Relaxed structures from a DFT study of these cases:
- F in place of one Mo atom in the top plane of the stepped Mo(321) surface
- F in place of one Mo atom 0.7 Å below the stepped Mo(321) surface
- F in place of one Mo atom 2.3 Å below the stepped Mo(321) surface
- F in place of one Mo atom 4.0 Å below the stepped Mo(321) surface

They can include metastable forms, forms that only their symmetry keeps from distorting, and reference structures, such as a clean host or a free molecule. Many lattices were held, and may come from another functional. Learned potentials proposed many of the starting structures, and made any amorphous part.

A slab (1 F and 38 Mo atoms), relaxed in rev-vdW-DF2 with the first 12 atoms held:
39
Lattice="8.1806 0 0 -3.6358 6.802 0 0 0 23.6" pbc="T T F"
Mo 0.909 1.943 5.5
Mo 3.636 1.943 5.5
Mo 6.363 1.943 5.5
Mo 0 4.373 6.341
Mo 2.727 4.373 6.341
Mo 5.454 4.373 6.341
Mo 0 0 7.183
Mo 2.727 0 7.183
Mo 5.454 0 7.183
Mo -0.909 2.429 8.025
Mo 1.818 2.429 8.025
Mo 4.545 2.429 8.025
Mo -1.851 4.842 8.811
Mo 0.874 4.848 8.806
Mo 3.607 4.837 8.803
Mo 0.875 0.46 9.675
Mo 3.606 0.469 9.68
Mo 6.33 0.47 9.689
Mo -0.013 2.908 10.514
Mo 2.715 2.904 10.518
Mo 5.453 2.912 10.542
Mo -0.913 5.335 11.39
Mo 1.83 5.339 11.358
Mo 4.543 5.346 11.376
Mo 4.547 0.948 12.228
Mo 1.806 0.961 12.213
Mo 7.28 0.961 12.233
Mo 3.634 3.4 13.031
Mo 0.873 3.389 13.057
Mo 6.358 3.365 13.075
Mo -2.791 5.806 13.889
Mo -0.036 5.783 13.855
Mo 2.698 5.807 13.909
Mo 2.707 1.387 14.558
Mo 5.404 1.426 14.603
Mo -0.082 1.432 14.692
Mo 1.827 3.732 15.365
Mo 4.383 3.848 15.358
F 0.292 2.775 16.417

A slab (1 F and 38 Mo atoms), relaxed in rev-vdW-DF2 with the first 12 atoms held:
39
Lattice="8.1806 0 0 -3.6358 6.802 0 0 0 23.6" pbc="T T F"
Mo 0.909 1.943 5.5
Mo 3.636 1.943 5.5
Mo 6.363 1.943 5.5
Mo 0 4.373 6.341
Mo 2.727 4.373 6.341
Mo 5.454 4.373 6.341
Mo 0 0 7.183
Mo 2.727 0 7.183
Mo 5.454 0 7.183
Mo -0.909 2.429 8.025
Mo 1.818 2.429 8.025
Mo 4.545 2.429 8.025
Mo -1.849 4.842 8.809
Mo 0.871 4.848 8.806
Mo 3.603 4.838 8.804
Mo 0.881 0.46 9.676
Mo 3.608 0.467 9.683
Mo 6.327 0.466 9.683
Mo -0.011 2.907 10.511
Mo 2.715 2.903 10.521
Mo 5.452 2.912 10.535
Mo -0.904 5.338 11.409
Mo 1.816 5.337 11.365
Mo 4.548 5.342 11.366
Mo 4.547 0.941 12.244
Mo 1.831 0.96 12.213
Mo 7.284 0.971 12.22
Mo 3.635 3.39 13.029
Mo 0.874 3.394 13.051
Mo 6.354 3.382 13.079
Mo -2.786 5.805 13.861
Mo 2.704 5.81 13.863
Mo -0.078 5.816 13.983
Mo -0.066 1.409 14.57
Mo 5.386 1.444 14.595
Mo 2.664 1.454 14.61
Mo 1.816 3.906 15.336
Mo 4.407 3.87 15.353
F 0.272 4.905 16.162

A slab (1 F and 38 Mo atoms), relaxed in rev-vdW-DF2 with the first 12 atoms held:
39
Lattice="8.1806 0 0 -3.6358 6.802 0 0 0 23.6" pbc="T T F"
Mo 0.909 1.943 5.5
Mo 3.636 1.943 5.5
Mo 6.363 1.943 5.5
Mo 0 4.373 6.341
Mo 2.727 4.373 6.341
Mo 5.454 4.373 6.341
Mo 0 0 7.183
Mo 2.727 0 7.183
Mo 5.454 0 7.183
Mo -0.909 2.429 8.025
Mo 1.818 2.429 8.025
Mo 4.545 2.429 8.025
Mo -1.849 4.842 8.817
Mo 0.873 4.847 8.804
Mo 3.611 4.837 8.798
Mo 0.88 0.463 9.676
Mo 3.61 0.471 9.685
Mo 6.333 0.464 9.685
Mo -0.01 2.905 10.527
Mo 2.715 2.911 10.519
Mo 5.456 2.907 10.542
Mo -0.909 5.336 11.393
Mo 1.83 5.33 11.354
Mo 4.551 5.337 11.379
Mo 4.549 0.932 12.213
Mo 1.819 0.972 12.205
Mo 7.274 0.959 12.242
Mo 3.64 3.366 13.02
Mo 0.881 3.408 13.078
Mo 6.354 3.357 13.084
Mo -0.037 5.829 13.844
Mo -2.796 5.774 13.889
Mo 2.69 5.818 13.907
Mo -0.016 1.389 14.586
Mo 2.664 1.427 14.574
Mo 5.443 1.416 14.681
Mo 4.383 3.824 15.391
Mo 1.919 3.86 15.365
F 5.499 2.485 16.557

A slab (1 F and 38 Mo atoms), relaxed in rev-vdW-DF2 with the first 12 atoms held:
39
Lattice="8.1806 0 0 -3.6358 6.802 0 0 0 23.6" pbc="T T F"
Mo 0.909 1.943 5.5
Mo 3.636 1.943 5.5
Mo 6.363 1.943 5.5
Mo 0 4.373 6.341
Mo 2.727 4.373 6.341
Mo 5.454 4.373 6.341
Mo 0 0 7.183
Mo 2.727 0 7.183
Mo 5.454 0 7.183
Mo -0.909 2.429 8.025
Mo 1.818 2.429 8.025
Mo 4.545 2.429 8.025
Mo -1.851 4.848 8.803
Mo 0.875 4.85 8.81
Mo 3.599 4.852 8.814
Mo 0.885 0.467 9.672
Mo 3.614 0.465 9.683
Mo 6.348 0.475 9.695
Mo -0.019 2.9 10.52
Mo 2.717 2.918 10.505
Mo 5.44 2.917 10.511
Mo -0.918 5.342 11.379
Mo 1.812 5.336 11.384
Mo 4.556 5.347 11.386
Mo 7.29 0.944 12.248
Mo 1.814 0.975 12.22
Mo 4.55 0.981 12.223
Mo 0.92 3.345 13.037
Mo -1.794 3.375 13.034
Mo 3.658 3.41 13.007
Mo -0.067 5.775 13.904
Mo 2.651 5.813 13.854
Mo -2.797 5.829 13.992
Mo 2.636 1.414 14.647
Mo 5.31 1.428 14.606
Mo 1.789 3.843 15.304
Mo 4.53 3.812 15.324
Mo -0.917 3.859 15.298
F 1.077 0.488 15.629

A slab (1 F and 38 Mo atoms), relaxed in rev-vdW-DF2 with the first 12 atoms held:
39
Lattice="8.1806 0 0 -3.6358 6.802 0 0 0 23.6" pbc="T T F"
Mo 0.909 1.943 5.5
Mo 3.636 1.943 5.5
Mo 6.363 1.943 5.5
Mo 0 4.373 6.341
Mo 2.727 4.373 6.341
Mo 5.454 4.373 6.341
Mo 0 0 7.183
Mo 2.727 0 7.183
Mo 5.454 0 7.183
Mo -0.909 2.429 8.025
Mo 1.818 2.429 8.025
Mo 4.545 2.429 8.025
Mo -1.847 4.845 8.797
Mo 0.877 4.849 8.812
Mo 3.597 4.851 8.813
Mo 0.883 0.464 9.682
Mo 3.611 0.465 9.689
Mo 6.341 0.478 9.687
Mo -0.013 2.905 10.529
Mo 2.712 2.91 10.517
Mo 5.44 2.917 10.508
Mo -0.914 5.34 11.37
Mo 1.812 5.332 11.396
Mo 4.546 5.352 11.359
Mo 1.813 0.989 12.236
Mo 4.561 0.962 12.212
Mo 7.291 0.955 12.243
Mo 3.646 3.41 13.015
Mo 6.362 3.372 13.021
Mo 0.887 3.373 13.097
Mo -2.778 5.822 13.879
Mo -0.102 5.813 13.906
Mo 2.658 5.797 13.881
Mo 2.739 1.478 14.606
Mo 5.365 1.468 14.579
Mo 1.868 3.794 15.369
Mo 4.556 3.887 15.373
Mo -1.041 4.02 15.384
F 0.408 3.761 16.885

A slab (1 F and 38 Mo atoms), relaxed in rev-vdW-DF2 with the first 12 atoms held:
39
Lattice="8.1806 0 0 -3.6358 6.802 0 0 0 23.6" pbc="T T F"
Mo 0.909 1.943 5.5
Mo 3.636 1.943 5.5
Mo 6.363 1.943 5.5
Mo 0 4.373 6.341
Mo 2.727 4.373 6.341
Mo 5.454 4.373 6.341
Mo 0 0 7.183
Mo 2.727 0 7.183
Mo 5.454 0 7.183
Mo -0.909 2.429 8.025
Mo 1.818 2.429 8.025
Mo 4.545 2.429 8.025
Mo -1.86 4.847 8.818
Mo 0.872 4.845 8.809
Mo 3.596 4.856 8.8
Mo 0.877 0.475 9.673
Mo 3.596 0.453 9.686
Mo 6.327 0.472 9.689
Mo 0.024 2.902 10.465
Mo 2.733 2.911 10.51
Mo 5.367 2.911 10.504
Mo 1.821 5.347 11.365
Mo -0.919 5.402 11.397
Mo 4.524 5.372 11.379
Mo 1.837 0.946 12.222
Mo 4.548 0.963 12.234
F -1.366 3.286 12.243
Mo 7.28 0.911 12.285
Mo 1.062 3.393 13.043
Mo 3.715 3.397 13.075
Mo -2.751 5.813 13.941
Mo 2.722 5.818 13.922
Mo 0.003 5.832 13.959
Mo -1.316 3.592 14.421
Mo -0.047 1.354 14.665
Mo 2.666 1.423 14.664
Mo 5.325 1.369 14.661
Mo 1.764 3.792 15.338
Mo 4.408 3.816 15.421

A slab (1 F and 38 Mo atoms), relaxed in rev-vdW-DF2 with the first 12 atoms held:
39
Lattice="8.1806 0 0 -3.6358 6.802 0 0 0 23.6" pbc="T T F"
Mo 0.909 1.943 5.5
Mo 3.636 1.943 5.5
Mo 6.363 1.943 5.5
Mo 0 4.373 6.341
Mo 2.727 4.373 6.341
Mo 5.454 4.373 6.341
Mo 0 0 7.183
Mo 2.727 0 7.183
Mo 5.454 0 7.183
Mo -0.909 2.429 8.025
Mo 1.818 2.429 8.025
Mo 4.545 2.429 8.025
Mo -1.853 4.841 8.822
Mo 0.881 4.849 8.8
Mo 3.609 4.843 8.82
Mo 0.878 0.463 9.689
Mo 3.596 0.45 9.691
Mo 6.328 0.48 9.673
Mo 5.47 2.828 10.481
Mo 0.021 2.905 10.497
Mo 2.738 2.911 10.517
Mo -0.849 5.356 11.384
Mo 1.82 5.355 11.366
Mo 4.497 5.421 11.385
Mo 1.795 0.958 12.233
Mo 4.534 0.958 12.236
Mo 7.24 1.024 12.259
F 5.787 3.91 12.362
Mo 0.925 3.397 12.989
Mo 3.621 3.394 13.136
Mo 2.668 5.815 13.931
Mo -0.045 5.864 13.948
Mo -2.842 5.959 14.043
Mo -1.356 3.663 14.42
Mo 2.593 1.5 14.645
Mo -0.134 1.407 14.696
Mo 5.306 1.382 14.653
Mo 1.646 3.823 15.33
Mo 4.373 3.839 15.431

A slab (1 F and 38 Mo atoms), relaxed in rev-vdW-DF2 with the first 12 atoms held:
39
Lattice="8.1806 0 0 -3.6358 6.802 0 0 0 23.6" pbc="T T F"
Mo 0.909 1.943 5.5
Mo 3.636 1.943 5.5
Mo 6.363 1.943 5.5
Mo 0 4.373 6.341
Mo 2.727 4.373 6.341
Mo 5.454 4.373 6.341
Mo 0 0 7.183
Mo 2.727 0 7.183
Mo 5.454 0 7.183
Mo -0.909 2.429 8.025
Mo 1.818 2.429 8.025
Mo 4.545 2.429 8.025
Mo -1.834 4.834 8.805
Mo 0.879 4.845 8.814
Mo 3.598 4.8 8.779
Mo 6.289 0.528 9.65
Mo 0.927 0.462 9.689
Mo 3.599 0.466 9.678
Mo -0.026 2.908 10.519
Mo 2.708 2.899 10.528
Mo 5.423 2.933 10.507
F 3.957 6.012 10.861
Mo 1.761 5.329 11.403
Mo -0.905 5.353 11.37
Mo 1.841 0.965 12.233
Mo 4.559 0.983 12.231
Mo 7.308 0.972 12.286
Mo 3.623 3.44 13.009
Mo 6.347 3.421 13.018
Mo 0.903 3.425 13.051
Mo -0.046 5.838 13.939
Mo 2.681 5.818 13.949
Mo -2.724 5.881 13.884
Mo -0.09 1.467 14.628
Mo 2.693 1.498 14.624
Mo 5.372 1.469 14.641
Mo 4.532 3.898 15.327
Mo 1.79 3.849 15.383
Mo -0.988 3.891 15.369

A slab (1 F and 38 Mo atoms), relaxed in rev-vdW-DF2 with the first 12 atoms held:
39
Lattice="8.1806 0 0 -3.6358 6.802 0 0 0 23.6" pbc="T T F"
Mo 0.909 1.943 5.5
Mo 3.636 1.943 5.5
Mo 6.363 1.943 5.5
Mo 0 4.373 6.341
Mo 2.727 4.373 6.341
Mo 5.454 4.373 6.341
Mo 0 0 7.183
Mo 2.727 0 7.183
Mo 5.454 0 7.183
Mo -0.909 2.429 8.025
Mo 1.818 2.429 8.025
Mo 4.545 2.429 8.025
Mo -1.822 4.827 8.74
Mo 0.88 4.847 8.818
Mo 3.548 4.838 8.811
Mo 0.862 0.511 9.711
Mo 3.595 0.468 9.674
Mo 6.306 0.496 9.69
Mo -0.019 2.902 10.515
Mo 2.7 2.894 10.531
F 5.088 5.198 10.505
Mo 5.422 2.89 10.555
Mo -0.825 5.353 11.431
Mo 1.819 5.35 11.356
Mo 7.31 0.945 12.211
Mo 1.835 0.96 12.235
Mo 4.585 0.974 12.224
Mo 3.672 3.417 13.006
Mo -1.772 3.359 13.059
Mo 0.949 3.403 13.057
Mo 0.002 5.817 13.934
Mo 2.752 5.823 13.859
Mo -2.678 5.866 13.893
Mo -0.021 1.433 14.635
Mo 5.412 1.435 14.639
Mo 2.712 1.49 14.626
Mo 4.565 3.892 15.32
Mo -0.931 3.848 15.382
Mo 1.836 3.851 15.364
